Relaxed structures: amorphous Zr63Al24Si13 oxide

A learned potential made each cell by melting and quenching, and DFT then relaxed it at 0 K.

A cell of the glass, with its volume free (Al8O66Si5Zr22), relaxed in r2SCAN+rVV10:
101
Lattice="10.6996 0 0 0 10.6996 0 0 0 10.6996" pbc="T T T"
Si 0.905 9.437 0.146
O 4.852 10.312 0.243
O 5.812 2.044 0.345
Al 7.616 5.21 0.298
O 7.999 3.418 0.357
O 0.912 5.906 0.539
Zr 0.087 3.837 0.582
Zr 4.017 3.826 0.636
O 7.341 9.459 0.609
O 5.894 4.54 0.711
O 10.694 8.247 0.85
Si 2.393 6.184 1.066
Zr 4.419 8.467 1.317
Al 4.757 0.897 1.365
O 7.985 1.33 1.385
O 3.438 2.047 1.544
O 0.951 10.361 1.496
O 2.664 7.506 1.944
O 2.606 4.94 2.14
O 7.851 5.626 2.086
O 5.41 6.939 2.124
O 0.648 2.398 2.151
Zr 6.733 3.106 2.232
O 3.624 10.307 2.363
Zr 7.62 10.319 2.433
Zr 2.034 0.927 2.656
O 5.867 1.125 2.806
O 10.364 4.664 2.779
O 8.506 8.417 2.803
Zr 10.508 8.993 2.919
O 4.988 3.886 2.956
O 5.907 9.204 3.003
O 9.493 0.072 3.139
Si 8.819 5.027 3.251
Zr 6.842 7.292 3.411
O 8.186 3.548 3.525
Al 0.338 3.228 3.653
O 0.702 7.296 3.793
Zr 1.962 5.709 3.931
O 1.128 10.412 4.136
Zr 4.762 10.46 4.194
O 1.975 3.56 4.34
Si 4.985 4.672 4.385
O 8.761 6.207 4.379
O 3.272 1.188 4.452
O 6.412 5.378 4.6
O 3.785 5.755 4.65
O 3.552 8.873 4.933
O 7.643 0.127 5.008
O 10.306 2.404 4.963
O 10.046 8.881 5.049
Zr 9.599 0.357 5.226
Al 3.178 2.69 5.321
O 0.319 5.269 5.277
Al 10.225 7.011 5.278
O 6.288 7.74 5.336
O 4.789 3.458 5.444
Zr 1.713 9.322 5.816
O 5.354 10.351 6.041
Zr 7.281 5.999 6.482
O 1.05 7.492 6.478
Zr 10.368 3.827 6.601
O 9.098 7.083 6.747
Zr 4.848 8.445 6.711
O 8.843 1.393 6.904
O 8.573 4.466 6.878
O 0.162 10.292 6.978
Zr 6.943 0.46 7.147
O 3.181 2.776 7.052
O 3.016 9.479 7.399
O 0.547 2.203 7.52
Al 4.883 3.374 7.467
O 5.804 4.909 7.48
O 5.896 1.99 7.603
O 1.2 4.774 7.845
Al 1.762 6.476 7.845
O 3.53 6.796 7.785
O 6.244 7.336 7.79
Zr 9.962 8.481 7.911
O 8.309 9.704 8.05
O 5.668 9.772 8.349
Zr 9.94 0.965 8.573
Zr 2.037 2.899 8.756
O 0.672 7.278 8.989
Zr 5.006 6.04 9.119
O 4.166 3.889 9.168
Zr 3.743 10.135 9.246
O 7.954 1.231 9.337
O 2.822 1.143 9.35
O 9.006 7.799 9.563
Zr 7.062 8.534 9.581
O 0.07 10.058 9.605
O 10.545 2.459 9.884
O 6.88 6.406 9.974
O 4.928 8.004 10.076
Al 10.305 6.86 10.399
O 2.433 9.077 10.444
O 1.989 3.668 10.641
O 9.4 5.34 10.622
Si 7.442 1.914 10.66
O 3.546 5.878 10.685

A cell of the glass, with its volume free (Al8O64Si4Zr22), relaxed in r2SCAN+rVV10:
98
Lattice="10.5734 0 0 0 10.5734 0 0 0 10.5734" pbc="T T T"
O 8.628 3.327 0.12
Al 2.198 3.683 0.163
Si 9.981 2.475 0.273
O 4.438 7.177 0.461
O 6.695 5.003 0.556
O 9.422 8.988 0.672
Al 5.25 8.693 0.833
O 2.893 2.198 0.906
O 7.989 0.301 1.12
O 5.651 2.02 1.081
O 1.988 4.868 1.468
O 0.408 7.008 1.456
O 4.2 10.007 1.509
Zr 8.253 4.971 1.691
Al 7.9 8.539 1.669
O 10.334 2.11 1.822
O 1.461 10.112 1.821
O 4.486 4.608 1.88
Zr 10.102 10.532 1.986
Si 0.82 5.694 2.244
O 8.29 6.876 2.349
O 6.229 8.382 2.338
Zr 7.091 1.452 2.47
Zr 4.062 2.706 2.527
O 10.197 4.643 2.561
O 7.942 3.293 2.797
O 3.773 7.826 3.132
O 8.951 9.122 3.137
Zr 2.944 9.735 3.172
Zr 3.575 5.768 3.342
O 8.831 0.951 3.613
O 1.498 6.214 3.632
O 3.391 1.142 3.747
O 6.495 10.518 3.671
Zr 9.765 2.806 3.788
O 5.711 2.538 3.884
O 3.09 3.789 4.022
O 0.692 1.203 4.14
Al 8.669 7.149 4.08
O 5.438 5.969 4.271
Zr 5.575 8.153 4.289
O 1.483 9.014 4.51
O 8.245 5.426 4.552
Al 8.126 10.05 4.579
O 4.421 9.657 4.934
O 7.546 8.231 5.007
Zr 5.347 0.963 5.213
O 0.373 3.623 5.213
O 10.05 7.031 5.225
Al 1.311 7.304 5.152
Al 0.595 10.359 5.249
Zr 2.071 2.377 5.346
Zr 6.556 4.363 5.299
O 3.053 6.63 5.377
O 8.437 3.047 5.456
O 9.599 9.769 5.632
O 7.229 0.412 5.952
O 3.8 1.767 6.256
Zr 9.579 4.906 6.337
O 1.305 0.713 6.519
O 6.025 2.616 6.595
O 4.661 4.826 6.554
Si 4.125 6.374 6.568
O 5.261 7.551 6.594
O 7.376 5.002 6.929
O 1.099 7.893 6.948
O 0.936 5.402 6.964
Zr 9.372 8.261 7.032
Zr 7.942 1.921 7.177
O 2.076 2.941 7.475
O 9.452 0.771 7.817
Zr 4.173 3.133 7.779
Si 1.61 6.58 7.834
O 9.145 6.423 7.888
O 3.265 6.563 7.933
O 7.591 9.025 7.942
O 9.151 3.565 7.964
Zr 0.737 1.517 8.3
Zr 5.886 8.224 8.53
O 9.986 8.905 8.833
Zr 7.812 4.91 9.02
O 6.18 6.341 8.999
O 7.2 1.171 9.087
O 6.027 3.685 9.088
O 4.482 1.605 9.174
O 1.856 0.265 9.279
O 1.267 6.582 9.394
O 3.42 4.197 9.591
O 4.655 9.419 9.62
Zr 8.473 10.18 9.627
Al 6.016 2.136 9.929
O 0.684 3.121 10.035
Zr 10.244 7.34 10.204
O 10.016 0.944 10.259
Zr 3.42 0.365 10.383
Zr 4.884 5.413 10.451
O 8.987 5.847 10.452
O 6.953 8.716 10.545

A cell of the glass, with its volume free (Al8O64Si4Zr22), relaxed in r2SCAN+rVV10:
98
Lattice="10.6382 0 0 0 10.6382 0 0 0 10.6382" pbc="T T T"
Zr 6.295 2.555 0.004
O 6.946 0.567 0.051
O 1.153 2.993 0.303
O 7.161 4.355 0.258
O 9.508 5.269 0.331
O 9.02 2.262 0.351
Zr 9.886 8 0.509
O 2.562 5.16 0.57
Si 1.358 0.013 0.834
O 7.97 7.339 0.877
O 5.73 8.676 0.883
O 1.29 9.069 0.909
Zr 3.114 3.094 1.144
Zr 2.289 7.269 1.156
O 4.851 1.834 1.385
O 0.01 0.617 1.504
Zr 8.454 0.53 1.627
O 2.507 0.912 1.572
Zr 8.785 3.884 1.692
Zr 4.707 10.363 1.777
O 7.259 2.353 2
O 0.335 7.076 2.041
Al 7.139 8.465 1.991
O 4.405 4.111 2.503
O 3.656 8.646 2.494
O 8.925 9.143 2.536
O 6.726 10.209 2.459
O 10.334 4.395 2.916
O 7.34 4.749 2.963
Zr 0.877 1.615 3.135
O 2.208 3.136 3.093
O 2.527 6.352 3.054
O 9.422 1.794 3.295
Zr 5.756 2.745 3.298
O 6.846 7.512 3.488
O 1.446 10.44 3.662
O 4.882 0.886 3.764
Zr 0.345 6.073 3.754
Si 7.505 6.054 3.891
Al 3.548 7.584 3.891
O 9.036 6.611 4.036
Zr 3.288 4.544 4.197
Zr 8.802 8.726 4.562
O 7.121 1.862 4.746
O 4.432 6.303 4.74
O 5.016 3.842 5
O 0.108 7.991 5.144
Al 5.915 0.615 5.195
O 0.65 1.822 5.227
O 1.664 5.483 5.196
Zr 9.035 1.723 5.308
O 2.962 8.471 5.314
O 9.722 10.359 5.325
O 7.186 5.596 5.393
Zr 1.214 9.754 5.454
O 6.877 9.806 5.509
O 9.293 3.437 6.133
O 2.488 3.442 6.215
O 2.575 0.564 6.346
Zr 5.529 5.441 6.338
Si 1.762 2.013 6.416
O 5.219 1.388 6.558
O 8.471 8.069 6.58
O 5.57 7.581 6.741
Al 3.811 7.867 6.738
Al 1.902 5.098 6.933
Al 6.874 8.73 6.907
O 0.134 5.743 7.276
O 3.391 6.216 7.256
Al 9.394 4.519 7.453
Zr 10.236 7.706 7.523
O 0.948 9.174 7.536
O 4.902 4.017 7.709
Si 5.097 2.353 7.822
O 1.122 1.77 7.875
O 7.947 5.291 8.004
O 3.791 9.104 7.974
O 8.972 0.803 8.356
Zr 2.707 0.125 8.49
O 2.119 4.649 8.649
O 6.774 9.359 8.556
O 3.822 1.732 8.655
O 6.459 2.233 8.691
O 10.122 3.701 8.834
O 9.179 7.509 9.208
O 5.758 6.498 9.325
Zr 10.325 1.79 9.431
Zr 3.905 5.356 9.394
Al 7.886 10.492 9.364
Zr 5.039 8.573 9.664
Zr 7.68 5.988 9.843
O 1.229 0.361 9.894
Zr 0.717 4.845 10.141
O 0.862 6.941 10.195
O 3.542 7.274 10.177
O 4.529 3.715 10.361
O 3.918 10.143 10.385
O 9.069 9.888 10.599

A cell of the glass, with its volume free (Al8O66Si5Zr22), relaxed in r2SCAN+rVV10:
101
Lattice="10.7667 0 0 0 10.7667 0 0 0 10.7667" pbc="T T T"
O 0.846 0.013 0.136
O 7.703 2.948 0.146
O 6.01 8.868 0.133
Zr 1.18 4.006 0.346
Al 8.368 6.331 0.278
Al 4.348 7.924 0.279
O 6.775 5.655 0.496
Al 9.844 10.504 0.784
O 5.95 0.797 0.934
O 2.522 7.456 0.902
O 8.05 10.064 0.866
O 3.344 4.523 1.046
Si 6.454 10.046 1.23
Zr 4.057 2.638 1.316
Zr 1.857 9.315 1.295
O 1.977 2.399 1.592
O 10.512 9.04 1.638
O 9.031 5.562 1.675
O 4.704 7.062 1.804
O 1.175 5.391 1.891
Zr 7.927 3.731 2.02
Al 2.971 6.063 1.966
O 3.273 10.379 2.079
O 10.083 0.897 2.173
O 5.907 3.429 2.238
O 10.083 3.561 2.655
Al 10.445 5.299 2.732
O 5.99 9.589 2.688
Al 5.478 7.927 3.102
O 4.261 1.766 3.188
O 7.819 1.833 3.169
Zr 0.947 2.33 3.299
O 1.575 8.695 3.392
Si 9.095 0.835 3.473
Zr 10.313 8.617 3.631
O 3.135 6.082 3.75
O 6.815 7.09 3.785
O 8.86 10.055 3.834
O 10.436 6.598 3.886
Zr 3.845 10.582 3.947
Zr 5.928 2.444 4.079
O 7.591 4.543 4.09
O 4.244 8.566 4.145
O 2.017 3.642 4.235
O 1.907 0.81 4.306
O 10 1.564 4.667
Si 7.359 5.999 4.789
Zr 2.545 7.855 5.059
O 5.463 0.581 5.161
O 5.011 3.787 5.279
O 10.341 4.323 5.359
Zr 3.11 4.833 5.367
O 8.69 6.607 5.589
O 0.043 8.844 5.615
Al 10.534 6.05 5.683
O 7.231 2.386 5.842
O 1.547 6.189 5.843
O 2.913 9.792 5.806
O 3.987 6.744 6.039
Zr 9.324 2.935 6.128
O 6.472 5.898 6.219
Zr 1.781 0.553 6.332
O 8.258 10.482 6.634
O 2.463 2.376 6.799
Al 9.787 9.63 6.83
Zr 6.598 0.65 6.873
Zr 6.173 3.857 7.062
O 8.287 4.38 7.234
O 0.094 0.163 7.364
O 10.296 6.283 7.459
O 4.13 4.651 7.593
Zr 8.166 6.474 7.618
O 5.166 2.072 7.746
Zr 4.941 6.914 7.729
O 10.159 2.566 7.92
O 3.899 8.578 8.041
O 9.254 8.47 8.071
O 6.761 7.915 8.166
O 2.417 0.142 8.423
O 7.421 2.391 8.376
Zr 3.45 2.884 8.485
O 6.431 5.373 8.631
O 1.385 8.514 8.917
Si 2.789 9.377 8.91
O 6.489 10.746 8.873
Zr 0.01 7.111 9.205
Zr 0.45 1.118 9.268
Zr 8.905 3.496 9.263
O 1.797 2.756 9.544
O 8.931 5.549 9.533
Zr 7.872 9.326 9.482
O 9.396 0.057 9.753
Zr 6.129 1.749 9.915
O 0.961 5.541 9.867
O 4.616 6.536 9.88
O 5.186 3.778 10.119
Si 5.694 5.31 10.126
O 4.085 1.717 10.222
O 3.388 9.358 10.416
O 10.333 2.825 10.532
O 9.041 7.821 10.478
